Relaxed structures: Fm-3m Co2MnSi(211) on P-3m1 MgBr2(0001)

2 cells of Co2MnSi(211) on 6 of MgBr2(0001), with [01-1] along [11-20]; the film is strained by +2.9% and −3.0% in the plane and +0.0% along its normal. The learned potential PET-MAD placed the film on the substrate, for up to three pairs of terminations. DFT then relaxed up to 6 Å on each side of the interface, with the rest of the substrate held and the rest of the film rigid, and the same atoms of each slab alone.

The interface (36 Br, 44 Co, 18 Mg, 22 Mn and 22 Si atoms), relaxed in r2SCAN+rVV10:
142
Lattice="3.8236 0 0 0 19.8681 0 0 0 43.2" pbc="T T F"
Br 1.914 1.105 6.803
Br 0.002 4.416 6.803
Br 1.914 7.728 6.803
Br 0.002 11.039 6.803
Br 1.914 14.35 6.803
Br 0.002 17.662 6.803
Mg 0 0.002 8.306
Mg 1.912 3.314 8.306
Mg 0 6.625 8.306
Mg 1.912 9.937 8.306
Mg 0 13.248 8.306
Mg 1.912 16.559 8.306
Br 0.003 2.209 9.8
Br 1.914 5.52 9.8
Br 0.003 8.832 9.8
Br 1.914 12.143 9.8
Br 0.003 15.454 9.8
Br 1.914 18.766 9.8
Br 1.912 1.104 13.06
Br 0 4.415 13.06
Br 1.912 7.726 13.06
Br 0 11.038 13.06
Br 1.912 14.349 13.06
Br 0 17.661 13.06
Mg 0 0 14.558
Mg 1.912 3.311 14.558
Mg 0 6.623 14.558
Mg 1.912 9.934 14.558
Mg 0 13.245 14.558
Mg 1.912 16.557 14.558
Br 0 2.208 16.055
Br 1.912 5.519 16.055
Br 0 8.83 16.055
Br 1.912 12.142 16.055
Br 0 15.453 16.055
Br 1.912 18.764 16.055
Br 1.861 7.784 19.246
Br 0.049 17.718 19.244
Br 1.919 1.16 19.258
Br 3.795 4.443 19.266
Br 3.815 11.092 19.258
Br 1.941 14.374 19.262
Mg 0.026 0.059 20.738
Mg 3.765 6.66 20.736
Mg 1.885 9.994 20.741
Mg 1.969 16.593 20.732
Mg 1.894 3.361 20.793
Mg 0.018 13.295 20.791
Br 1.848 5.597 22.243
Br 0.062 15.532 22.241
Br 3.804 2.227 22.28
Br 3.757 8.88 22.263
Br 1.931 12.163 22.278
Br 1.978 18.811 22.258
Mn 2.909 9.044 25.211
Mn 2.869 18.978 25.212
Co 2.897 1.661 25.316
Co 2.898 6.486 25.271
Co 2.883 11.595 25.317
Co 2.881 16.419 25.27
Si 2.908 4.074 25.497
Si 2.871 14.007 25.498
Si 0.978 0.69 26.431
Co 0.995 3.122 26.361
Mn 0.984 5.635 26.395
Co 0.988 8.112 26.404
Si 0.977 10.623 26.431
Co 0.96 13.055 26.362
Mn 0.972 15.569 26.395
Co 0.967 18.046 26.404
Co 2.891 9.784 27.536
Co 2.888 19.719 27.536
Mn 2.9 2.318 27.591
Co 2.894 4.798 27.647
Si 2.896 7.295 27.554
Mn 2.879 12.252 27.592
Co 2.885 14.732 27.647
Si 2.883 17.229 27.554
Co 0.983 1.45 28.733
Si 0.982 3.937 28.724
Co 0.981 6.448 28.696
Mn 0.979 8.919 28.696
Co 0.972 11.383 28.733
Si 0.973 13.871 28.724
Co 0.974 16.382 28.696
Mn 0.976 18.853 28.696
Si 2.891 0.619 29.854
Co 2.891 3.133 29.869
Mn 2.891 5.615 29.877
Co 2.89 8.068 29.857
Si 2.887 10.553 29.854
Co 2.887 13.067 29.87
Mn 2.888 15.549 29.877
Co 2.889 18.002 29.857
Mn 0.978 2.268 31.002
Co 0.978 4.751 31.002
Si 0.978 7.235 31.002
Co 0.978 9.718 31.002
Mn 0.978 12.202 31.002
Co 0.978 14.685 31.002
Si 0.978 17.169 31.002
Co 0.978 19.652 31.002
Co 2.889 1.44 32.14
Si 2.889 3.923 32.14
Co 2.889 6.407 32.14
Mn 2.889 8.89 32.14
Co 2.889 11.374 32.14
Si 2.889 13.857 32.14
Co 2.889 16.341 32.14
Mn 2.889 18.825 32.14
Si 0.978 0.612 33.278
Co 0.978 3.096 33.278
Mn 0.978 5.579 33.278
Co 0.978 8.063 33.278
Si 0.978 10.546 33.278
Co 0.978 13.03 33.278
Mn 0.978 15.513 33.278
Co 0.978 17.997 33.278
Mn 2.889 2.268 34.416
Co 2.889 4.751 34.416
Si 2.889 7.235 34.416
Co 2.889 9.718 34.416
Mn 2.889 12.202 34.416
Co 2.889 14.685 34.416
Si 2.889 17.169 34.416
Co 2.889 19.652 34.416
Co 0.978 1.44 35.553
Si 0.978 3.923 35.553
Co 0.978 6.407 35.553
Mn 0.978 8.89 35.553
Co 0.978 11.374 35.553
Si 0.978 13.857 35.553
Co 0.978 16.341 35.553
Mn 0.978 18.825 35.553
Si 2.889 0.612 36.691
Co 2.889 3.096 36.691
Mn 2.889 5.579 36.691
Co 2.889 8.063 36.691
Si 2.889 10.546 36.691
Co 2.889 13.03 36.691
Mn 2.889 15.513 36.691
Co 2.889 17.997 36.691

The strained slab of Fm-3m Co2MnSi(211) alone (44 Co, 22 Mn and 22 Si atoms), relaxed in r2SCAN+rVV10:
88
Lattice="3.8236 0 0 0 19.8681 0 0 0 25.6" pbc="T T F"
Mn 2.89 9.14 7.017
Mn 2.89 19.074 7.017
Co 2.89 1.755 7.131
Co 2.89 6.593 7.073
Co 2.89 11.689 7.131
Co 2.89 16.527 7.073
Si 2.89 4.175 7.266
Si 2.89 14.109 7.266
Si 0.979 0.786 8.238
Co 0.979 3.216 8.15
Mn 0.979 5.726 8.187
Co 0.979 8.21 8.201
Si 0.979 10.72 8.239
Co 0.979 13.15 8.15
Mn 0.979 15.66 8.187
Co 0.979 18.144 8.201
Co 2.89 9.882 9.345
Co 2.89 19.816 9.345
Mn 2.89 2.418 9.392
Co 2.89 4.893 9.434
Si 2.89 7.391 9.351
Mn 2.89 12.352 9.392
Co 2.89 14.827 9.434
Si 2.89 17.325 9.351
Co 0.979 1.549 10.535
Si 0.979 4.035 10.518
Co 0.979 6.545 10.491
Mn 0.979 9.015 10.496
Co 0.979 11.483 10.535
Si 0.979 13.969 10.518
Co 0.979 16.479 10.491
Mn 0.979 18.949 10.496
Si 2.89 0.715 11.656
Co 2.89 3.228 11.668
Mn 2.89 5.708 11.671
Co 2.89 8.162 11.655
Si 2.89 10.649 11.656
Co 2.89 13.162 11.668
Mn 2.89 15.642 11.671
Co 2.89 18.096 11.655
Mn 0.979 2.361 12.8
Co 0.979 4.845 12.8
Si 0.979 7.329 12.8
Co 0.979 9.812 12.8
Mn 0.979 12.296 12.8
Co 0.979 14.779 12.8
Si 0.979 17.263 12.8
Co 0.979 19.746 12.8
Co 2.89 1.534 13.938
Si 2.89 4.017 13.938
Co 2.89 6.501 13.938
Mn 2.89 8.984 13.938
Co 2.89 11.468 13.938
Si 2.89 13.951 13.938
Co 2.89 16.435 13.938
Mn 2.89 18.918 13.938
Si 0.979 0.706 15.076
Co 0.979 3.189 15.076
Mn 0.979 5.673 15.076
Co 0.979 8.156 15.076
Si 0.979 10.64 15.076
Co 0.979 13.123 15.076
Mn 0.979 15.607 15.076
Co 0.979 18.09 15.076
Mn 2.89 2.361 16.214
Co 2.89 4.845 16.214
Si 2.89 7.329 16.214
Co 2.89 9.812 16.214
Mn 2.89 12.296 16.214
Co 2.89 14.779 16.214
Si 2.89 17.263 16.214
Co 2.89 19.746 16.214
Co 0.979 1.534 17.352
Si 0.979 4.017 17.352
Co 0.979 6.501 17.352
Mn 0.979 8.984 17.352
Co 0.979 11.468 17.352
Si 0.979 13.951 17.352
Co 0.979 16.435 17.352
Mn 0.979 18.918 17.352
Si 2.89 0.706 18.49
Co 2.89 3.189 18.49
Mn 2.89 5.673 18.49
Co 2.89 8.156 18.49
Si 2.89 10.64 18.49
Co 2.89 13.123 18.49
Mn 2.89 15.607 18.49
Co 2.89 18.09 18.49
